Relaxed surfaces of BaPd5P3 (Cmcm)

Miller indices refer to the conventional cell with roughly a = 3.9 Å, b = 12.8 Å, c = 12.8 Å. A slab's termination, or an adsorbate's site, needn't be the most stable one. Unless it was free, the lattice is the bulk crystal's, which may come from another functional.

A (130) slab (8 Ba, 24 P and 40 Pd atoms), relaxed in r2SCAN:
72
Lattice="8.6197 0 0 0 12.7621 0 0 0 27.9364" pbc="T T F"
P 1.067 9.572 8.044
Ba 4.788 9.572 8.329
Pd 1.846 7.474 8.824
Pd 1.846 11.669 8.824
Pd 7.895 8.255 9.024
Pd 7.895 10.888 9.024
P 8.434 0.324 9.295
P 8.434 6.057 9.295
Pd 6.035 0.106 9.644
Pd 6.035 6.275 9.644
P 3.693 6.794 10.029
P 3.693 12.349 10.029
Pd 1.57 0.95 10.641
Pd 1.57 5.431 10.641
Ba 7.505 3.191 10.696
Pd 4.185 1.844 10.818
Pd 4.185 4.537 10.818
P 7.109 9.572 10.808
Ba 1.994 9.572 11.34
P 2.287 3.191 11.429
Pd 7.921 6.999 11.541
Pd 7.921 12.144 11.541
Pd 5.289 8.224 11.566
Pd 5.289 10.919 11.566
P 5.759 0.519 12.032
P 5.759 5.862 12.032
Pd 3.37 6.524 12.559
Pd 3.37 12.619 12.559
P 1.036 6.848 13.038
P 1.036 12.295 13.038
Pd 1.378 1.858 13.291
Pd 1.378 4.523 13.291
P 4.597 9.572 13.616
Pd 7.3 1.025 13.682
Pd 7.3 5.356 13.682
Ba 4.756 3.191 13.89
Ba 8.009 9.572 14.047
P 8.168 3.191 14.321
Pd 5.465 7.406 14.255
Pd 5.465 11.737 14.255
Pd 2.767 8.239 14.646
Pd 2.767 10.904 14.646
P 3.108 0.467 14.898
P 3.108 5.914 14.898
Pd 0.775 0.143 15.377
Pd 0.775 6.238 15.377
P 7.005 6.9 15.904
P 7.005 12.244 15.904
Pd 4.843 0.618 16.396
Pd 7.475 1.843 16.371
Pd 7.475 4.538 16.371
Pd 4.843 5.763 16.396
P 1.858 9.572 16.508
Ba 2.151 3.191 16.596
P 5.655 3.191 17.129
Pd 8.579 8.225 17.119
Pd 8.579 10.918 17.119
Ba 5.259 9.572 17.241
Pd 2.575 7.331 17.296
Pd 2.575 11.812 17.296
P 0.452 0.413 17.907
P 0.452 5.968 17.907
Pd 6.73 6.487 18.293
Pd 6.73 12.656 18.293
P 4.33 6.705 18.642
P 4.33 12.438 18.642
Pd 4.869 1.874 18.912
Pd 4.869 4.507 18.912
Pd 2.298 1.093 19.112
Pd 2.298 5.288 19.112
Ba 7.977 3.191 19.607
P 3.078 3.191 19.893

A (010) slab (4 Ba, 12 P and 20 Pd atoms), relaxed in r2SCAN:
36
Lattice="3.8794 0 0 0 12.7621 0 0 0 28.5181" pbc="T T F"
Pd 0 6.57 8.132
Pd 1.94 4.631 8.825
Pd 1.94 1.971 9.105
P 0 3.327 9.205
P 1.94 7.018 9.207
P 1.94 12.374 9.412
Ba 0 9.644 9.836
Pd 0 0.507 10.36
Pd 0 5.298 10.66
Pd 1.94 7.223 11.532
Pd 1.94 11.795 11.698
Ba 1.94 3.088 12.32
P 0 0.404 12.746
P 1.94 9.519 12.652
P 0 5.898 12.831
Pd 0 8.246 13.323
Pd 0 10.905 13.573
Pd 1.94 6.427 14.236
Pd 1.94 0.046 14.282
Pd 0 4.524 14.945
Pd 0 1.865 15.195
P 0 12.279 15.687
P 0 6.785 15.772
P 1.94 3.138 15.866
Ba 1.94 9.469 16.198
Pd 1.94 5.414 16.82
Pd 1.94 0.842 16.986
Pd 0 11.679 17.858
Pd 0 6.888 18.158
Ba 0 3.263 18.682
P 1.94 5.993 19.106
P 1.94 0.637 19.311
P 0 9.708 19.313
Pd 1.94 8.352 19.413
Pd 1.94 11.012 19.694
Pd 0 0.189 20.386

A (131) slab (8 Ba, 24 P and 40 Pd atoms), relaxed in r2SCAN with the first 27 atoms held:
72
Lattice="8.6197 0 0 2.6189 13.079 0 0 0 26.9498" pbc="T T F"
Pd 1.481 0.366 11.605
Pd 10.041 12.496 11.575
Pd 3.382 4.974 11.727
Pd 5.283 9.582 11.848
Pd 7.961 10.531 11.879
Pd 1.481 2.966 12.188
Ba 4.786 1.58 12.282
P 9.625 5.329 12.272
Pd 7.422 3.837 12.566
P 8.195 1.472 12.761
P 5.758 11.754 12.781
Pd 3.382 11.2 13.123
P 4.569 7.849 13.485
P 9.625 10.647 13.465
Pd 5.342 5.484 13.68
P 3.14 3.993 13.974
Ba 7.978 7.742 13.964
Pd 2.664 6.355 14.058
Pd 7.422 11.87 14.367
Pd 10.101 12.819 14.398
Pd 9.383 4.348 14.519
Pd 2.664 8.956 14.641
Pd 5.342 9.905 14.671
Pd 7.482 2.34 14.981
Ba 2.167 0.953 15.075
P 7.006 4.702 15.065
Pd 4.803 3.211 15.359
P 9.724 9.092 7.998
Ba 4.798 9.037 8.269
Pd 1.859 6.841 8.362
P 8.44 5.387 8.504
Pd 7.912 7.617 8.663
Pd 1.452 0.046 8.906
Pd 6.067 5.478 8.865
Pd 10.494 11.102 9.083
Pd 4.271 0.873 9.198
Pd 7.954 10.214 9.156
Ba 7.53 2.212 9.27
P 3.724 5.899 9.355
Pd 4.169 3.533 9.54
Pd 1.523 4.431 9.709
P 8.462 12.373 9.834
P 2.278 2.061 9.919
Pd 6.009 11.718 10.361
P 3.659 11.385 10.466
P 7.104 8.513 10.689
Pd 7.933 5.967 10.885
P 5.781 4.574 11.084
Pd 5.277 6.955 11.194
Ba 2.028 8.371 11.207
P 5.635 0.778 15.533
P 3.146 11.105 15.682
Pd 9.349 10.658 15.886
P 1.891 7.218 16.276
P 7.029 9.866 16.297
Pd 2.675 4.853 16.456
Pd 8.61 5.733 16.68
P 9.028 3.37 16.857
Ba 5.236 7.01 17.023
Pd 8.681 8.341 17.227
Pd 7.295 12.061 17.153
Pd 6.698 3.776 17.32
Pd 2.643 9.46 17.51
Pd 4.583 11.434 17.481
Pd 4.848 1.624 17.577
P 4.339 3.877 17.716
Pd 2.303 2.541 17.928
Ba 7.923 0.214 18.094
P 2.995 0.313 18.286
P 8.965 10.425 18.303
Pd 6.643 9.703 18.587
P 4.393 9.614 18.951

A (112) slab (8 Ba, 24 P and 40 Pd atoms), relaxed in r2SCAN:
72
Lattice="6.6483 0 0 2.2637 14.7629 0 0 0 29.4427" pbc="T T F"
Ba 1.213 0.49 8.342
P 4.573 1.324 8.283
P 1.025 4.025 8.572
P 1.914 12.123 8.931
Pd 3.064 3.129 9.059
Pd 6.932 13.78 9.071
Pd 5.861 2.943 9.465
Pd 6.733 5.86 9.591
Pd 4.084 12.353 9.764
Pd 6.684 11.181 10.015
Pd 2.54 10.16 10.293
Pd 4.165 1.122 10.609
Ba 3.549 6.782 10.601
Pd 6.689 8.305 10.809
P 4.784 9.915 10.781
Pd 1.354 3.919 11.072
P 5.127 13.959 11.105
P 3.564 3.336 11.378
P 6.382 2.091 11.657
P 6.925 6.188 11.865
P 7.532 10.156 12.043
Ba 8.472 13.501 12.021
Pd 1.831 1.3 12.052
Pd 5.196 11.766 12.262
Pd 5.587 4.219 12.448
Pd 2.943 10.289 13.098
Pd 4.397 1.8 13.192
Pd 5.532 9.217 13.172
Pd 1.394 7.97 13.302
Pd 5.286 14.079 13.582
Pd 5.638 6.501 13.902
P 3.553 8.075 14.114
Pd 6.934 2.26 14.203
Ba 2.573 4.862 14.215
P 4.003 12.122 14.366
P 2.421 1.458 14.561
P 5.217 0.248 14.881
P 5.898 4.347 15.077
Ba 7.328 11.607 15.227
Pd 2.967 14.209 15.24
P 6.348 8.394 15.329
Pd 4.263 9.967 15.541
Pd 4.615 2.39 15.86
Pd 1.859 8.499 16.14
Pd 6.958 6.18 16.345
Pd 4.369 7.252 16.27
Pd 5.504 14.669 16.25
Pd 4.314 12.25 16.995
Pd 4.705 4.703 17.181
Pd 5.806 0.406 17.391
Ba 1.429 2.968 17.422
P 2.369 6.313 17.4
P 2.976 10.281 17.578
P 3.519 14.378 17.786
P 6.337 13.133 18.065
P 4.775 2.51 18.337
Pd 8.547 12.549 18.37
Pd 3.212 8.164 18.633
P 5.117 6.553 18.661
Pd 3.472 0.584 18.834
Ba 6.353 9.686 18.842
Pd 7.361 6.308 19.149
Pd 3.217 5.288 19.427
Pd 5.818 4.116 19.679
Pd 3.168 10.609 19.851
Pd 4.04 13.526 19.978
Pd 2.969 2.689 20.372
Pd 6.837 13.34 20.384
P 1.339 4.346 20.511
P 2.228 12.444 20.871
Ba 6.424 1.216 21.101
P 3.064 0.382 21.16
